Relaxed structures from a DFT study of these cases:
- Mn on Ti's site in TiSi2 (Fddd)
- Mn on Si's site in TiSi2 (Fddd)

They can include metastable forms and reference structures, such as a clean host or a free molecule. Learned potentials proposed many of the starting structures, and made any amorphous part.

A periodic cell (MnSi128Ti63, net moment 1.7 μB), relaxed in r2SCAN:
192
Lattice="9.5576 8.2293 8.5228 -9.5576 -8.2293 8.5228 9.5576 -8.2293 -8.5228" pbc="T T T"
Si 8.365 -8.946 -6.394
Si 4.777 -11.006 -4.254
Si 7.169 -9.563 -4.262
Ti 4.781 -8.227 -4.265
Ti 9.558 -8.227 -4.261
Si 7.169 -6.889 -4.266
Si 4.785 -5.449 -4.264
Si 9.56 -5.435 -4.259
Ti 11.944 -4.124 -4.258
Si 3.583 -13.063 -2.125
Ti 3.574 -10.285 -2.118
Si 5.972 -8.947 -2.135
Si 3.586 -7.509 -2.136
Si 8.364 -7.504 -2.131
Ti 5.976 -6.172 -2.132
Ti 10.755 -6.167 -2.133
Si 3.588 -4.831 -2.134
Si 8.364 -4.834 -2.136
Si 13.144 -4.835 -2.125
Si 5.98 -3.392 -2.137
Si 10.752 -3.385 -2.135
Si 2.387 -13.665 -0.003
Ti 0.003 -12.353 -0.004
Ti 4.759 -12.327 0.013
Si 2.366 -11.008 0.043
Si 0.023 -9.565 0.043
Si 4.775 -9.567 -0.003
Ti 2.387 -8.22 -0.004
Ti 7.165 -8.226 -0.002
Si 0.003 -6.909 -0.003
Si 4.777 -6.885 -0.005
Si 9.559 -6.892 -0.002
Si 11.948 -5.454 0.001
Si 2.392 -5.446 -0.004
Si 7.169 -5.448 -0.002
Ti 0.001 -4.117 0
Ti 4.781 -4.112 -0.004
Ti 9.558 -4.114 -0.001
Si 2.39 -2.775 -0.001
Si 7.17 -2.777 -0.007
Si 11.951 -2.781 -0.001
Si 4.778 -1.334 0
Si 9.554 -1.333 -0.001
Si 14.334 -1.338 -0.007
Ti 7.166 0.002 0.003
Ti 11.946 0 -0.001
Ti 16.724 -0.003 -0.004
Ti -1.189 -14.396 2.129
Si 1.195 -13.077 2.131
Si -1.196 -11.635 2.114
Si 3.586 -11.635 2.148
Mn 1.195 -10.287 2.131
Ti 5.959 -10.287 2.131
Si -1.196 -8.938 2.148
Si 3.586 -8.938 2.114
Si 8.358 -8.949 2.129
Si 1.195 -7.496 2.131
Si 5.968 -7.508 2.13
Ti -1.189 -6.177 2.133
Ti 3.578 -6.177 2.129
Ti 8.361 -6.173 2.129
Si 1.195 -4.839 2.131
Si 5.971 -4.839 2.127
Si 10.752 -4.833 2.131
Si -1.193 -3.398 2.133
Si 3.582 -3.398 2.128
Si 8.363 -3.394 2.13
Si 13.142 -3.394 2.132
Ti 1.195 -2.057 2.131
Ti 5.975 -2.057 2.131
Ti 10.752 -2.057 2.131
Ti 15.529 -2.057 2.131
Si 3.582 -0.717 2.133
Si 8.363 -0.72 2.132
Si 13.142 -0.72 2.13
Si 1.195 0.724 2.131
Si 5.971 0.724 2.134
Si 10.752 0.719 2.131
Si 15.534 0.724 2.127
Ti 8.361 2.058 2.132
Ti -2.37 -12.327 4.248
Si 0.023 -11.008 4.219
Si 2.366 -9.565 4.219
Ti 4.759 -8.246 4.248
Si 4.775 -11.006 4.265
Si -2.386 -9.567 4.265
Si 7.167 -9.568 4.256
Ti -4.776 -8.226 4.264
Ti 0.003 -8.22 4.265
Si -2.387 -6.885 4.266
Si 2.387 -6.909 4.264
Si 7.162 -6.895 4.258
Si 4.778 -5.455 4.257
Si 9.557 -5.454 4.26
Si -4.78 -5.448 4.263
Si -0.003 -5.446 4.266
Ti -2.391 -4.112 4.265
Ti 2.389 -4.117 4.262
Ti 7.166 -4.117 4.258
Ti 11.946 -4.114 4.263
Si -0.001 -2.775 4.262
Si 4.778 -2.781 4.261
Si 9.554 -2.781 4.262
Si 2.39 -1.339 4.262
Si 7.17 -1.338 4.268
Si 11.951 -1.333 4.262
Ti 4.781 -0.003 4.265
Ti 9.558 0 4.263
Si 2.392 1.332 4.266
Si 7.169 1.333 4.263
Si 11.948 1.339 4.26
Si 4.777 2.771 4.266
Si 9.559 2.778 4.263
Ti 7.165 4.112 4.264
Ti -5.971 -10.285 6.39
Ti -1.184 -10.285 6.379
Ti 3.574 -10.289 6.379
Si 1.195 -8.959 6.387
Si 5.967 -8.952 6.386
Si -3.583 -8.947 6.396
Si -5.975 -7.504 6.393
Si -1.197 -7.509 6.398
Si 3.583 -7.51 6.387
Si 8.359 -7.513 6.388
Ti -3.587 -6.172 6.394
Ti 1.192 -6.177 6.39
Ti 5.97 -6.172 6.391
Ti 10.75 -6.167 6.395
Si -1.199 -4.831 6.396
Si 3.583 -4.84 6.392
Si 8.361 -4.835 6.386
Si -3.59 -3.392 6.398
Si 1.195 -3.395 6.394
Si 5.975 -3.397 6.388
Si 10.752 -3.385 6.397
Ti -1.197 -2.056 6.394
Ti 3.586 -2.059 6.394
Ti 8.373 -2.059 6.405
Si 1.194 -0.72 6.394
Si 5.98 -0.723 6.398
Si 10.752 -0.73 6.397
Si 3.588 0.717 6.396
Si 8.364 0.719 6.397
Ti 5.976 2.057 6.394
Ti 10.755 2.053 6.395
Si 8.364 3.39 6.393
Si 5.972 4.833 6.396
Si 10.752 4.835 6.391
Ti 8.361 6.171 6.39
Ti -7.169 -8.227 8.523
Si -4.779 -6.889 8.528
Si -0.001 -6.89 8.524
Si 4.778 -6.896 8.521
Si 9.555 -6.898 8.518
Si 2.388 -5.452 8.521
Si 7.17 -5.459 8.518
Si -2.396 -5.449 8.526
Ti -0.002 -4.113 8.524
Ti 4.782 -4.118 8.521
Si -2.39 -2.776 8.528
Si 2.39 -2.779 8.524
Si 7.172 -2.777 8.52
Si -0.001 -1.336 8.524
Si 4.78 -1.339 8.528
Ti 2.391 -0.001 8.524
Ti 7.188 -0.017 8.536
Si 4.785 1.334 8.526
Si 7.169 2.774 8.528
Ti 4.781 4.113 8.526
Si 7.169 5.449 8.523
Si 9.557 6.89 8.522
Ti -5.98 -6.167 10.655
Ti 3.586 -6.171 10.652
Si -3.59 -4.836 10.655
Si 1.195 -4.835 10.654
Si 5.979 -4.836 10.652
Si -1.199 -3.395 10.655
Si 3.589 -3.395 10.652
Ti 1.195 -2.057 10.654
Ti 5.988 -2.057 10.654
Si 3.589 -0.72 10.655
Si 1.195 0.72 10.654
Si 5.979 0.722 10.655
Ti 3.586 2.056 10.655
Si 5.976 3.39 10.657
Ti 2.391 -4.113 12.783
Si -0.001 -2.779 12.783
Si 4.78 -2.776 12.779
Si 2.39 -1.336 12.783
Ti -0.002 -0.001 12.783
Si 2.388 1.337 12.786
Si 1.195 -0.72 14.913

A periodic cell (MnSi127Ti64, net moment 3.3 μB), relaxed in r2SCAN:
192
Lattice="9.5576 8.2293 8.5228 -9.5576 -8.2293 8.5228 9.5576 -8.2293 -8.5228" pbc="T T T"
Si 8.431 -8.904 -6.387
Si 4.78 -11.005 -4.264
Si 7.172 -9.565 -4.266
Ti 4.775 -8.23 -4.26
Si 7.165 -6.904 -4.25
Si 9.585 -5.511 -4.274
Ti 7.168 -4.122 -4.264
Ti 9.531 -8.245 -4.181
Si 3.581 -13.063 -2.127
Ti 3.583 -10.289 -2.13
Si 5.971 -8.95 -2.127
Si 3.582 -7.51 -2.129
Si 8.351 -7.497 -2.099
Ti 5.968 -6.169 -2.126
Ti 10.75 -6.166 -2.105
Si 3.582 -4.833 -2.131
Si 8.366 -4.833 -2.134
Si 13.143 -4.832 -2.124
Si 5.976 -3.394 -2.13
Si 10.751 -3.395 -2.131
Ti 8.364 -2.06 -2.132
Si 0.02 -15.121 -0.019
Si 2.362 -13.74 0.013
Si 2.39 -11.011 -0.001
Si 0.002 -9.567 0.002
Si 4.775 -9.57 0.002
Ti 2.388 -8.231 0
Ti 7.161 -8.232 0.011
Si 0.001 -6.894 0
Si 4.776 -6.898 0.002
Si 9.555 -6.892 0.013
Si 2.391 -5.456 0
Si 7.17 -5.451 0
Si 11.95 -5.449 0.008
Ti 0.003 -4.111 0.005
Ti 4.781 -4.118 -0.002
Ti 9.557 -4.116 0.001
Si 2.398 -2.785 -0.009
Si 7.167 -2.776 0.002
Si 11.948 -2.776 0
Si 0.027 -1.307 0.016
Si 4.775 -1.336 0.005
Si 9.558 -1.338 -0.001
Si 14.335 -1.338 0
Ti 7.172 -0.001 -0.001
Ti 11.947 0 -0.001
Ti 16.723 -0.008 0.001
Ti -1.224 -14.388 2.124
Si 1.195 -13.112 2.131
Si -1.192 -11.629 2.133
Si 3.581 -11.629 2.128
Ti 1.195 -10.301 2.131
Ti 5.973 -10.287 2.133
Si -1.192 -8.951 2.13
Si 3.582 -8.951 2.131
Si 8.362 -8.949 2.133
Si 1.195 -7.513 2.131
Si 5.971 -7.508 2.136
Ti -1.193 -6.176 2.131
Ti 3.583 -6.176 2.13
Ti 8.359 -6.171 2.133
Si 1.195 -4.854 2.131
Si 5.972 -4.835 2.129
Si 10.752 -4.831 2.131
Si -1.2 -3.386 2.135
Si 3.59 -3.386 2.126
Si 8.363 -3.395 2.13
Si 13.141 -3.395 2.131
Ti 1.195 -2.118 2.131
Ti 5.968 -2.051 2.133
Ti 10.752 -2.055 2.131
Ti 15.537 -2.051 2.128
Si 3.516 -0.675 2.125
Si 8.363 -0.72 2.131
Si 13.141 -0.72 2.13
Mn 1.195 0.708 2.131
Si 5.97 0.715 2.126
Si 10.752 0.72 2.131
Si 15.535 0.715 2.136
Ti 8.364 2.057 2.131
Ti 13.14 2.057 2.13
Si 2.362 -1.307 4.246
Ti 2.391 -12.341 4.263
Si 0 -11.011 4.263
Si 4.78 -11.006 4.261
Si -2.386 -9.57 4.259
Si 2.387 -9.567 4.259
Si 7.168 -9.565 4.265
Ti 0.001 -8.231 4.261
Ti 4.776 -8.229 4.263
Ti 9.552 -8.226 4.253
Si -2.387 -6.898 4.26
Si 2.388 -6.894 4.262
Si 7.166 -6.891 4.261
Si -4.78 -5.451 4.261
Si -0.002 -5.456 4.261
Si 4.776 -5.447 4.258
Si 9.554 -5.449 4.253
Ti -2.391 -4.118 4.263
Ti 2.386 -4.111 4.256
Ti 7.165 -4.112 4.258
Ti 11.948 -4.116 4.26
Si -0.008 -2.785 4.27
Si 4.777 -2.779 4.259
Si 9.557 -2.776 4.262
Si 7.17 -1.338 4.262
Si 11.946 -1.338 4.262
Ti 4.782 -0.008 4.261
Ti 9.558 0 4.262
Si 2.37 1.338 4.28
Si 7.168 1.339 4.261
Si 11.946 1.338 4.262
Si 4.777 2.771 4.275
Si 9.557 2.779 4.262
Si 14.334 2.777 4.26
Ti 7.17 4.115 4.266
Ti -5.973 -10.279 6.387
Ti 3.584 -10.286 6.39
Si -3.581 -8.95 6.389
Si 1.195 -8.951 6.391
Si 5.973 -8.948 6.392
Si -5.961 -7.497 6.361
Si -1.193 -7.51 6.39
Si 3.584 -7.508 6.393
Si 8.368 -7.501 6.395
Ti -3.579 -6.169 6.388
Ti 1.195 -6.172 6.392
Ti 5.97 -6.17 6.387
Ti 10.754 -6.166 6.366
Si -1.193 -4.833 6.393
Si 3.58 -4.834 6.389
Si 8.362 -4.832 6.385
Si -3.587 -3.394 6.391
Si 1.196 -3.393 6.391
Si 5.972 -3.393 6.388
Si 10.753 -3.395 6.392
Ti 3.581 -2.052 6.385
Ti 8.363 -2.057 6.394
Ti -1.195 -2.05 6.398
Si 1.205 -0.713 6.42
Si 5.974 -0.718 6.392
Si 10.752 -0.721 6.393
Si 3.579 0.728 6.389
Si 8.363 0.722 6.391
Ti 5.977 2.059 6.397
Ti 10.752 2.058 6.392
Si 8.367 3.396 6.396
Si 5.975 4.836 6.396
Si 10.751 4.836 6.393
Ti 8.366 6.177 6.399
Ti -7.142 -8.245 8.443
Si -4.775 -6.904 8.512
Si 0.001 -6.892 8.522
Si 4.779 -6.89 8.523
Si -2.387 -5.453 8.524
Si 2.39 -5.451 8.522
Si 7.17 -5.458 8.509
Ti -4.778 -4.122 8.525
Ti 0.001 -4.113 8.524
Ti 4.777 -4.114 8.518
Ti 9.556 -4.111 8.521
Si -2.39 -2.781 8.526
Si 2.39 -2.774 8.522
Si 7.167 -2.777 8.523
Si -0.001 -1.336 8.531
Si 4.779 -1.336 8.52
Ti 2.395 0.004 8.532
Ti 7.171 0 8.522
Si 4.781 1.338 8.523
Si 7.171 2.783 8.526
Ti 4.782 4.117 8.526
Si 7.17 5.45 8.525
Si 5.969 -4.835 10.648
Si 5.976 0.722 10.649
Ti -5.944 -6.158 10.66
Si -3.579 -4.835 10.659
Si 1.195 -4.836 10.654
Si -1.194 -3.395 10.656
Si 3.584 -3.395 10.651
Ti 1.195 -2.059 10.654
Ti 5.973 -2.058 10.652
Si 3.585 -0.72 10.651
Si 1.195 0.717 10.654
Ti 3.588 2.058 10.652
Si 5.975 3.395 10.656
Ti 2.388 -4.113 12.784
Si -0.001 -2.774 12.785
Si 4.779 -2.781 12.781
Si 2.39 -1.336 12.776
Ti 4.786 -0.003 12.773
Si 2.392 1.337 12.771
Si 1.185 -0.713 14.887
